Relaxed structures: Pm-3m ScPt3(100) on I4/mmm Ca4P2O(110)

6 cells of ScPt3(100) on 2 of Ca4P2O(110), with [001] along [1-1-1]; the film is strained by +4.6% and −4.0% in the plane and +0.0% along its normal. The learned potential PET-MAD placed the film on the substrate, for up to three pairs of terminations. DFT then relaxed up to 6 Å on each side of the interface, with the rest of the substrate held and the rest of the film rigid, and the same atoms of each slab alone.

The interface (48 Ca, 12 O, 24 P, 54 Pt and 18 Sc atoms), relaxed in r2SCAN+rVV10:
156
Lattice="3.1699 7.5041 0 -9.5097 7.5041 0 0 0 43.2" pbc="T T F"
Ca -8.337 7.503 6.802
Ca -1.997 7.503 6.802
O -6.477 7.495 8.001
O -0.137 7.495 8.001
P 0.123 2.134 8.255
Ca -3.102 2.547 8.315
Ca -6.265 4.957 8.316
Ca 0.074 4.957 8.316
P -3.046 5.366 8.262
P -3.047 9.638 8.255
Ca -6.272 10.051 8.315
P -6.216 12.87 8.262
Ca -4.618 7.503 9.427
Ca 1.722 7.503 9.427
Ca -7.806 7.5 9.818
Ca -1.466 7.5 9.818
O -3.181 7.505 11.244
O 3.159 7.505 11.244
Ca -0.019 2.568 11.286
Ca -3.19 4.932 11.289
P -6.295 5.453 11.288
P 0.045 5.453 11.288
P -6.296 9.553 11.284
P 0.044 9.553 11.284
Ca -3.189 10.072 11.286
Ca -6.36 12.437 11.289
Ca -7.925 7.504 12.826
Ca -4.755 7.504 12.826
Ca -1.585 7.504 12.826
Ca 1.585 7.504 12.826
P 0 2.041 14.411
Ca -3.17 2.6 14.411
Ca 0 4.904 14.411
P -3.17 5.463 14.411
O -6.34 7.504 14.411
O 0 7.504 14.411
P -3.17 9.545 14.411
Ca -6.34 10.104 14.411
Ca -3.17 12.408 14.411
P -6.34 12.967 14.411
Ca -7.925 7.504 15.996
Ca -4.755 7.504 15.996
Ca -1.585 7.504 15.996
Ca 1.585 7.504 15.996
O 0 0 17.581
Ca 0 2.6 17.581
Ca -3.17 4.904 17.581
P -6.34 5.463 17.581
P 0 5.463 17.581
O -3.17 7.504 17.581
P -6.34 9.545 17.581
P 0 9.545 17.581
Ca -3.17 10.104 17.581
Ca -6.34 12.408 17.581
Ca -7.925 7.504 19.166
Ca -4.755 7.504 19.166
Ca -1.585 7.504 19.166
Ca 1.585 7.504 19.166
Ca -3.195 2.738 20.479
Ca -3.271 12.454 20.531
P 0.086 2.085 20.579
Ca -0.021 4.926 20.71
P -3.181 5.529 20.684
O 0.023 7.294 20.725
P -3.126 9.592 20.653
P -6.282 12.92 20.709
Ca -6.469 10.095 20.758
O -6.372 7.361 20.872
Ca 1.875 7.571 22.047
Ca -4.573 7.6 22.171
Ca -1.325 7.59 22.494
Ca -7.63 7.335 22.959
P -2.751 2.217 23.133
Ca -3.024 9.991 23.641
Ca -2.8 5.191 23.746
O 3.069 7.522 23.845
O -3.163 7.563 23.778
P -6.155 9.658 23.842
Ca 0.113 2.457 23.92
Ca -6.638 12.549 23.883
P 0.007 5.365 24.037
P -3.621 12.587 24.739
Pt -0.539 10.397 25.005
Ca 1.081 7.691 25.144
Pt -4.974 10.805 25.607
Ca -4.217 7.639 25.761
Pt -6.886 9.114 26.063
Pt -0.81 6.073 26.356
Pt 0.23 0.673 26.482
Pt 0.719 3.775 26.535
Pt -6.935 6.494 26.534
Pt -2.495 11.408 26.506
Pt -1.776 2.55 26.712
Pt -3.221 5.003 26.681
Pt -1.588 8.684 26.691
Pt -6.409 12.923 26.702
Sc -7 10.713 28.407
Pt -4.461 11.952 28.427
Pt -3.983 3.15 28.55
Sc -5.033 5.702 28.543
Pt 1.26 5.739 28.515
Pt -2.405 6.907 28.492
Pt -6.062 8.198 28.495
Sc 0.337 8.198 28.517
Sc -3.431 9.486 28.493
Sc -1.238 4.471 28.566
Pt -0.138 2.013 28.668
Sc -8.662 6.98 28.705
Pt -5.248 10.089 30.445
Pt -2.095 2.576 30.531
Pt 0.599 3.852 30.542
Pt -3.15 5.072 30.475
Pt -6.817 6.327 30.535
Pt -0.506 6.333 30.526
Pt -4.209 7.579 30.489
Pt 2.123 7.585 30.534
Pt -1.59 8.808 30.469
Pt -2.65 11.312 30.497
Pt -6.318 12.573 30.49
Pt -7.841 8.867 30.558
Pt -0.23 1.958 32.482
Pt -3.928 3.209 32.482
Sc -1.291 4.455 32.484
Sc -4.99 5.706 32.484
Pt 1.355 5.71 32.482
Sc -8.688 6.957 32.484
Pt -2.343 6.961 32.482
Pt -6.041 8.212 32.482
Sc 0.293 8.207 32.484
Sc -3.405 9.458 32.484
Sc -7.103 10.709 32.484
Pt -4.456 11.964 32.482
Pt -2.081 2.582 34.473
Pt 0.56 3.835 34.478
Pt -3.138 5.086 34.478
Pt -6.836 6.336 34.478
Pt -0.496 6.334 34.473
Pt -4.194 7.585 34.473
Pt 2.145 7.587 34.478
Pt -7.893 8.835 34.473
Pt -1.553 8.838 34.478
Pt -5.251 10.088 34.478
Pt -2.609 11.337 34.473
Pt -6.308 12.587 34.473
Pt -0.234 1.955 36.414
Pt -3.932 3.206 36.414
Pt 1.351 5.707 36.414
Pt -2.347 6.958 36.414
Pt -6.046 8.209 36.414
Pt -4.461 11.961 36.414
Sc -1.292 4.457 36.493
Sc -4.99 5.707 36.493
Sc -8.689 6.958 36.493
Sc 0.293 8.209 36.493
Sc -3.405 9.459 36.493
Sc -7.104 10.71 36.493

The slab of I4/mmm Ca4P2O(110) alone (48 Ca, 12 O and 24 P atoms), relaxed in r2SCAN+rVV10:
84
Lattice="3.1699 7.5041 0 -9.5097 7.5041 0 0 0 32" pbc="T T F"
Ca -8.337 7.503 6.807
Ca -1.997 7.503 6.807
O -6.477 7.495 8.006
O -0.137 7.495 8.006
P 0.123 2.134 8.26
Ca -3.102 2.547 8.32
Ca -6.265 4.957 8.321
Ca 0.074 4.957 8.321
P -3.046 5.366 8.267
P -3.047 9.638 8.26
Ca -6.272 10.051 8.32
P -6.216 12.87 8.267
Ca -4.618 7.503 9.431
Ca 1.722 7.503 9.431
Ca -7.806 7.5 9.823
Ca -1.466 7.5 9.823
O -3.181 7.505 11.249
O 3.159 7.505 11.249
Ca -0.019 2.568 11.291
Ca -3.19 4.932 11.294
P -6.295 5.453 11.293
P 0.045 5.453 11.293
P -6.296 9.553 11.289
P 0.044 9.553 11.289
Ca -3.189 10.072 11.291
Ca -6.36 12.437 11.294
Ca -7.925 7.504 12.831
Ca -4.755 7.504 12.831
Ca -1.585 7.504 12.831
Ca 1.585 7.504 12.831
P 0 2.041 14.416
Ca -3.17 2.6 14.416
Ca 0 4.904 14.416
P -3.17 5.463 14.416
O -6.34 7.504 14.416
O 0 7.504 14.416
P -3.17 9.545 14.416
Ca -6.34 10.104 14.416
Ca -3.17 12.408 14.416
P -6.34 12.967 14.416
Ca -7.925 7.504 16.001
Ca -4.755 7.504 16.001
Ca -1.585 7.504 16.001
Ca 1.585 7.504 16.001
O 0 0 17.586
Ca 0 2.6 17.586
Ca -3.17 4.904 17.586
P -6.34 5.463 17.586
P 0 5.463 17.586
O -3.17 7.504 17.586
P -6.34 9.545 17.586
P 0 9.545 17.586
Ca -3.17 10.104 17.586
Ca -6.34 12.408 17.586
Ca -7.925 7.504 19.171
Ca -4.755 7.504 19.171
Ca -1.585 7.504 19.171
Ca 1.585 7.504 19.171
P 0.047 2.042 20.714
Ca -3.193 2.57 20.712
Ca -0.026 4.934 20.712
P -3.124 5.462 20.714
P -3.123 9.547 20.714
Ca -6.364 10.075 20.713
Ca -3.195 12.437 20.712
P -6.294 12.966 20.713
O -6.352 7.505 20.764
O -0.012 7.505 20.764
Ca -4.636 7.503 22.187
Ca 1.704 7.503 22.187
Ca -7.795 7.504 22.585
Ca -1.455 7.507 22.584
Ca 0.051 2.558 23.657
Ca -3.117 4.948 23.658
P -6.206 5.375 23.747
P 0.128 5.375 23.746
P -6.209 9.635 23.747
P 0.137 9.633 23.747
Ca -3.121 10.059 23.659
Ca -6.288 12.456 23.659
O -3.31 7.511 24.002
O 3.031 7.493 24.002
Ca -5.16 7.506 25.194
Ca 1.18 7.502 25.194

The strained slab of Pm-3m ScPt3(100) alone (54 Pt and 18 Sc atoms), relaxed in r2SCAN+rVV10:
72
Lattice="3.1699 7.5041 0 -9.5097 7.5041 0 0 0 23.04" pbc="T T F"
Pt -2.078 2.561 6.6
Pt 0.564 3.812 6.598
Pt -3.133 5.063 6.598
Pt -6.832 6.313 6.598
Pt -0.492 6.313 6.6
Pt -4.191 7.564 6.6
Pt 2.149 7.564 6.598
Pt -7.889 8.815 6.6
Pt -1.548 8.815 6.598
Pt -5.247 10.066 6.598
Pt -2.606 11.316 6.6
Pt -6.304 12.567 6.6
Pt -0.228 1.936 8.506
Pt -3.926 3.187 8.506
Sc -1.285 4.437 8.457
Sc -4.983 5.688 8.456
Pt 1.357 5.688 8.506
Sc -8.681 6.939 8.456
Pt -2.341 6.939 8.506
Pt -6.04 8.19 8.506
Sc 0.3 8.19 8.457
Sc -3.398 9.44 8.456
Sc -7.096 10.691 8.456
Pt -4.454 11.942 8.506
Pt -2.076 2.562 10.468
Pt 0.565 3.813 10.465
Pt -3.133 5.064 10.465
Pt -6.831 6.315 10.464
Pt -0.491 6.314 10.468
Pt -4.19 7.565 10.468
Pt 2.15 7.565 10.465
Pt -7.888 8.815 10.468
Pt -1.548 8.816 10.465
Pt -5.246 10.067 10.465
Pt -2.605 11.317 10.468
Pt -6.303 12.567 10.468
Pt -0.225 1.939 12.427
Pt -3.923 3.189 12.427
Sc -1.287 4.436 12.429
Sc -4.985 5.686 12.429
Pt 1.36 5.691 12.427
Sc -8.683 6.937 12.429
Pt -2.338 6.942 12.427
Pt -6.036 8.192 12.427
Sc 0.298 8.188 12.429
Sc -3.4 9.438 12.429
Sc -7.098 10.689 12.429
Pt -4.451 11.944 12.427
Pt -2.076 2.562 14.417
Pt 0.565 3.815 14.422
Pt -3.133 5.066 14.422
Pt -6.831 6.317 14.422
Pt -0.491 6.314 14.417
Pt -4.189 7.565 14.417
Pt 2.15 7.568 14.422
Pt -7.888 8.816 14.417
Pt -1.548 8.818 14.422
Pt -5.247 10.069 14.422
Pt -2.604 11.317 14.417
Pt -6.303 12.568 14.417
Pt -0.229 1.936 16.358
Pt -3.928 3.187 16.358
Sc -1.287 4.437 16.438
Sc -4.986 5.688 16.438
Pt 1.356 5.688 16.358
Sc -8.684 6.939 16.438
Pt -2.342 6.939 16.358
Pt -6.041 8.189 16.358
Sc 0.298 8.189 16.438
Sc -3.401 9.44 16.438
Sc -7.099 10.691 16.438
Pt -4.456 11.941 16.358

The interface (48 Ca, 12 O, 24 P, 54 Pt and 18 Sc atoms), relaxed in r2SCAN+rVV10:
156
Lattice="3.1699 7.5041 0 -9.5097 7.5041 0 0 0 43.2" pbc="T T F"
Ca -8.337 7.503 6.738
Ca -1.997 7.503 6.738
O -6.477 7.495 7.937
O -0.137 7.495 7.937
P 0.123 2.134 8.191
P -3.046 5.366 8.197
P -3.047 9.638 8.191
P -6.216 12.87 8.197
Ca -3.102 2.547 8.251
Ca -6.265 4.957 8.252
Ca 0.074 4.957 8.252
Ca -6.272 10.051 8.251
Ca -4.618 7.503 9.362
Ca 1.722 7.503 9.362
Ca -7.806 7.5 9.754
Ca -1.466 7.5 9.754
Ca -0.019 2.568 11.222
Ca -3.19 4.932 11.224
P -6.295 5.453 11.224
P 0.045 5.453 11.224
O -3.181 7.505 11.18
O 3.159 7.505 11.18
P -6.296 9.553 11.22
P 0.044 9.553 11.22
Ca -3.189 10.072 11.222
Ca -6.36 12.437 11.224
Ca -7.925 7.504 12.762
Ca -4.755 7.504 12.762
Ca -1.585 7.504 12.762
Ca 1.585 7.504 12.762
P 0 2.041 14.347
Ca -3.17 2.6 14.347
Ca 0 4.904 14.347
P -3.17 5.463 14.347
O -6.34 7.504 14.347
O 0 7.504 14.347
P -3.17 9.545 14.347
Ca -6.34 10.104 14.347
Ca -3.17 12.408 14.347
P -6.34 12.967 14.347
Ca -7.925 7.504 15.932
Ca -4.755 7.504 15.932
Ca -1.585 7.504 15.932
Ca 1.585 7.504 15.932
O 0 0 17.517
Ca 0 2.6 17.517
Ca -3.17 4.904 17.517
P -6.34 5.463 17.517
P 0 5.463 17.517
O -3.17 7.504 17.517
P -6.34 9.545 17.517
P 0 9.545 17.517
Ca -3.17 10.104 17.517
Ca -6.34 12.408 17.517
Ca -7.925 7.504 19.102
Ca -4.755 7.504 19.102
Ca -1.585 7.504 19.102
Ca 1.585 7.504 19.102
Ca 0.026 4.914 20.539
P -3.085 5.453 20.641
O -6.38 7.467 20.641
P -3.104 9.54 20.567
Ca -6.491 10.125 20.642
Ca -3.22 12.409 20.582
Ca -3.094 2.564 20.657
P -6.385 12.977 20.672
P -0.088 2.032 20.75
O 0.065 7.441 20.781
Ca -4.682 7.546 22.006
Ca -1.579 7.501 22.211
Ca -7.953 7.437 22.386
Ca 1.557 7.324 22.659
P -6.15 5.397 23.444
P -6.564 9.661 23.441
Ca -3.17 10.156 23.595
Ca -3.326 4.855 23.72
O -3.208 7.79 23.723
Ca 0.062 2.68 23.873
Ca -5.986 12.283 23.876
P -0.212 9.537 24.01
O -6.217 14.548 24.171
P -0.304 5.528 24.338
Ca -5.294 7.676 24.739
Sc -1.904 7.51 25.231
Sc -5.788 4.922 26.201
Ca 0.793 7.892 26.198
Sc -5.643 14.406 26.185
Pt -1.164 10.098 26.286
Pt 1.056 5.008 26.397
Sc -7.127 10.114 26.376
Pt -3.526 6.321 26.641
Pt -4.98 11.588 26.629
Pt -0.174 1.889 26.669
Sc -1.601 4.227 26.69
Pt -6.224 7.643 27.139
Sc -3.717 9.195 27.069
Pt -0.712 6.016 28.535
Pt -1.642 8.481 28.51
Pt -2.301 2.249 28.557
Pt -7.336 5.827 28.635
Pt 1.97 7.221 28.613
Pt -2.769 11.042 28.608
Pt -6.735 12.182 28.569
Pt 0.299 3.51 28.711
Pt -3.411 4.701 28.709
Pt -8.199 8.442 28.708
Pt -5.584 9.745 28.762
Pt -4.35 7.269 28.944
Pt -0.495 1.602 30.638
Sc -1.536 4.108 30.596
Pt 1.078 5.373 30.629
Sc 0.074 7.868 30.593
Sc -3.556 9.158 30.626
Pt -0.984 10.348 30.628
Pt -4.749 11.588 30.641
Sc -5.816 14.083 30.64
Sc -5.301 5.324 30.655
Pt -2.506 6.619 30.665
Pt -6.346 7.821 30.67
Sc -7.392 10.366 30.67
Pt -2.335 2.224 32.602
Pt 0.307 3.475 32.604
Pt -3.391 4.725 32.604
Pt -7.089 5.976 32.604
Pt -0.75 5.976 32.602
Pt -4.448 7.227 32.602
Pt 1.892 7.227 32.604
Pt -8.147 8.478 32.602
Pt -1.806 8.477 32.604
Pt -5.504 9.728 32.604
Pt -2.863 10.979 32.602
Pt -6.562 12.23 32.602
Pt -0.485 1.6 34.559
Sc -1.54 4.102 34.629
Sc -5.238 5.353 34.629
Pt 1.1 5.352 34.559
Pt -2.599 6.603 34.559
Pt -6.297 7.854 34.559
Sc 0.045 7.854 34.629
Sc -3.653 9.105 34.629
Sc -7.351 10.355 34.629
Pt -1.014 10.355 34.559
Pt -4.712 11.606 34.559
Sc -5.766 14.107 34.629
Pt -2.335 2.225 36.474
Pt 0.308 3.476 36.47
Pt -3.39 4.727 36.47
Pt -7.088 5.978 36.47
Pt -0.75 5.977 36.474
Pt -4.449 7.228 36.474
Pt 1.893 7.228 36.47
Pt -8.147 8.479 36.474
Pt -1.805 8.479 36.47
Pt -5.503 9.73 36.47
Pt -2.864 10.98 36.474
Pt -6.562 12.231 36.474

The strained slab of Pm-3m ScPt3(100) alone (54 Pt and 18 Sc atoms), relaxed in r2SCAN+rVV10:
72
Lattice="3.1699 7.5041 0 -9.5097 7.5041 0 0 0 23.04" pbc="T T F"
Pt -0.52 1.584 6.719
Sc -1.577 4.085 6.677
Sc -5.275 5.336 6.677
Pt 1.065 5.336 6.719
Pt -2.633 6.587 6.719
Pt -6.331 7.838 6.719
Sc 0.008 7.837 6.677
Sc -3.69 9.088 6.677
Sc -7.388 10.339 6.677
Pt -1.048 10.339 6.719
Pt -4.746 11.59 6.719
Sc -5.803 14.091 6.677
Pt -2.369 2.21 8.644
Pt 0.273 3.46 8.616
Pt -3.425 4.711 8.616
Pt -7.124 5.962 8.616
Pt -0.784 5.962 8.644
Pt -4.482 7.212 8.644
Pt 1.858 7.212 8.616
Pt -8.18 8.463 8.644
Pt -1.84 8.463 8.616
Pt -5.539 9.713 8.616
Pt -2.897 10.964 8.644
Pt -6.595 12.215 8.644
Pt -0.52 1.584 10.602
Sc -1.576 4.085 10.607
Sc -5.274 5.336 10.607
Pt 1.065 5.336 10.602
Pt -2.633 6.587 10.602
Pt -6.331 7.837 10.602
Sc 0.009 7.838 10.607
Sc -3.689 9.088 10.607
Sc -7.388 10.339 10.607
Pt -1.048 10.339 10.602
Pt -4.746 11.589 10.602
Sc -5.803 14.091 10.607
Pt -2.369 2.209 12.564
Pt 0.273 3.46 12.566
Pt -3.425 4.711 12.566
Pt -7.123 5.961 12.566
Pt -0.784 5.962 12.564
Pt -4.482 7.212 12.564
Pt 1.858 7.212 12.566
Pt -8.181 8.463 12.564
Pt -1.84 8.463 12.566
Pt -5.538 9.713 12.566
Pt -2.898 10.964 12.564
Pt -6.596 12.215 12.564
Pt -0.52 1.586 14.521
Pt 1.065 5.338 14.521
Pt -2.633 6.588 14.521
Pt -6.331 7.839 14.521
Pt -1.048 10.34 14.521
Pt -4.746 11.591 14.521
Sc -1.574 4.087 14.591
Sc -5.272 5.338 14.591
Sc 0.011 7.839 14.591
Sc -3.687 9.09 14.591
Sc -7.386 10.341 14.591
Sc -5.801 14.093 14.591
Pt -2.369 2.211 16.436
Pt 0.274 3.461 16.432
Pt -3.424 4.712 16.432
Pt -7.122 5.963 16.432
Pt -0.785 5.963 16.436
Pt -4.483 7.213 16.436
Pt 1.859 7.214 16.432
Pt -8.181 8.464 16.436
Pt -1.839 8.464 16.432
Pt -5.537 9.715 16.432
Pt -2.898 10.965 16.436
Pt -6.596 12.216 16.436
